Relaxed surfaces of ThIr2 (Fd-3m)

Miller indices refer to the conventional cell with roughly a = 7.6 Å. A slab's termination, or an adsorbate's site, needn't be the most stable one. Unless it was free, the lattice is the bulk crystal's, which may come from another functional.

A (100) slab (24 Ir and 12 Th atoms), relaxed in r2SCAN:
36
Lattice="7.6756 0 0 0 7.6756 0 0 0 27.1333" pbc="T T F"
Th 0.959 6.716 8.041
Ir 0.409 1.67 8.872
Ir 1.509 4.086 8.872
Ir 3.593 6.11 8.913
Ir 6.002 7.323 8.913
Th 3.283 1.353 9.319
Th 6.312 4.404 9.319
Ir 5.852 1.908 10.568
Ir 3.742 3.848 10.568
Ir 0.049 0.012 10.926
Ir 1.87 5.744 10.926
Th 0.959 2.878 11.621
Th 4.797 6.716 11.557
Ir 3.881 1.851 12.504
Ir 5.713 3.906 12.504
Ir 7.593 5.774 12.662
Ir 2.001 7.658 12.662
Th 6.646 0.959 13.567
Th 2.948 4.797 13.567
Ir 2.001 1.936 14.471
Ir 7.593 3.821 14.471
Ir 3.881 0.068 14.63
Ir 5.713 5.688 14.63
Th 0.959 6.716 15.512
Th 4.797 2.878 15.576
Ir 0.049 1.907 16.207
Ir 1.87 3.85 16.207
Ir 5.852 0.011 16.565
Ir 3.742 5.746 16.565
Th 3.283 0.566 17.814
Th 6.312 5.19 17.814
Ir 6.002 2.272 18.221
Ir 3.593 3.485 18.221
Ir 0.409 0.248 18.261
Ir 1.509 5.508 18.261
Th 0.959 2.878 19.092

A (100) slab with O added as an adsorbate (24 Ir, 1 O and 12 Th atoms), relaxed in r2SCAN with the first 19 atoms held:
37
Lattice="7.6756 0 0 0 7.6756 0 0 0 27.1333" pbc="T T F"
Th 0.959 6.716 6.791
Ir 0.409 1.67 7.622
Ir 1.509 4.086 7.622
Ir 3.593 6.11 7.663
Ir 6.002 7.323 7.663
Th 3.283 1.353 8.069
Th 6.312 4.404 8.069
Ir 5.852 1.908 9.318
Ir 3.742 3.848 9.318
Ir 0.049 0.012 9.676
Ir 1.87 5.744 9.676
Th 4.797 6.716 10.307
Th 0.959 2.878 10.371
Ir 3.881 1.851 11.254
Ir 5.713 3.906 11.254
Ir 7.593 5.774 11.412
Ir 2.001 7.658 11.412
Th 6.646 0.959 12.317
Th 2.948 4.797 12.317
Ir 7.638 3.739 13.18
Ir 2.015 1.937 13.284
Ir 5.665 5.738 13.255
Ir 3.823 0.096 13.36
Th 0.693 6.45 14.379
Th 5.037 3.122 14.468
Ir 5.796 0.015 15.137
Ir 0.072 1.91 15.145
Ir 1.926 3.883 15.073
Ir 3.828 5.825 15.217
Th 2.864 0.946 16.162
Ir 0.136 0.042 17.022
Ir 5.61 1.888 16.988
Ir 3.755 3.679 16.99
Ir 1.904 5.887 17.012
Th 0.477 3.455 17.647
Th 5.43 6.208 17.668
O 6.649 4.691 18.521

A (100) slab (24 Ir and 12 Th atoms), relaxed in r2SCAN with the first 19 atoms held:
36
Lattice="7.6756 0 0 0 7.6756 0 0 0 27.1333" pbc="T T F"
Th 0.959 6.716 6.791
Ir 0.409 1.67 7.622
Ir 1.509 4.086 7.622
Ir 3.593 6.11 7.663
Ir 6.002 7.323 7.663
Th 3.283 1.353 8.069
Th 6.312 4.404 8.069
Ir 5.852 1.908 9.318
Ir 3.742 3.848 9.318
Ir 0.049 0.012 9.676
Ir 1.87 5.744 9.676
Th 4.797 6.716 10.307
Th 0.959 2.878 10.371
Ir 3.881 1.851 11.254
Ir 5.713 3.906 11.254
Ir 7.593 5.774 11.412
Ir 2.001 7.658 11.412
Th 6.646 0.959 12.317
Th 2.948 4.797 12.317
Ir 0.008 3.688 13.136
Ir 3.889 0.062 13.32
Ir 2.077 1.873 13.275
Ir 5.717 5.699 13.368
Th 5.006 3.083 14.421
Th 0.716 6.475 14.36
Ir 0.145 1.818 15.041
Ir 1.952 3.808 14.996
Ir 5.752 0.069 15.279
Ir 3.71 5.852 15.284
Th 2.983 0.84 16.215
Ir 5.895 2.236 16.977
Ir 3.735 3.709 16.996
Ir 1.588 5.63 17.006
Ir 0.144 0.089 17.055
Th 5.776 5.74 17.229
Th 0.682 3.164 17.611

A (100) slab with CO added as an adsorbate (1 C, 24 Ir, 1 O and 12 Th atoms), relaxed in r2SCAN with the first 19 atoms held:
38
Lattice="7.6756 0 0 0 7.6756 0 0 0 27.1333" pbc="T T F"
Th 0.959 6.716 6.791
Ir 0.409 1.67 7.622
Ir 1.509 4.086 7.622
Ir 3.593 6.11 7.663
Ir 6.002 7.323 7.663
Th 3.283 1.353 8.069
Th 6.312 4.404 8.069
Ir 5.852 1.908 9.318
Ir 3.742 3.848 9.318
Ir 0.049 0.012 9.676
Ir 1.87 5.744 9.676
Th 4.797 6.716 10.307
Th 0.959 2.878 10.371
Ir 3.881 1.851 11.254
Ir 5.713 3.906 11.254
Ir 7.593 5.774 11.412
Ir 2.001 7.658 11.412
Th 6.646 0.959 12.317
Th 2.948 4.797 12.317
Ir 1.948 2.031 13.164
Ir 7.545 3.773 13.251
Ir 5.741 5.639 13.339
Ir 3.903 7.649 13.256
Th 4.542 2.637 14.455
Th 1.29 7.009 14.469
Ir 0.113 1.913 15.133
Ir 1.82 3.985 15.096
Ir 5.857 7.663 15.121
Ir 3.909 5.795 15.297
Th 6.743 4.852 16.126
Ir 5.896 2.142 17.007
Ir 3.839 3.712 17.002
Ir 0.03 0.01 17.123
Ir 1.999 5.787 17.161
Th 4.447 7.529 17.6
Th 1.475 2.534 17.67
C 1.649 7.408 18.172
O 2.444 0.593 18.829
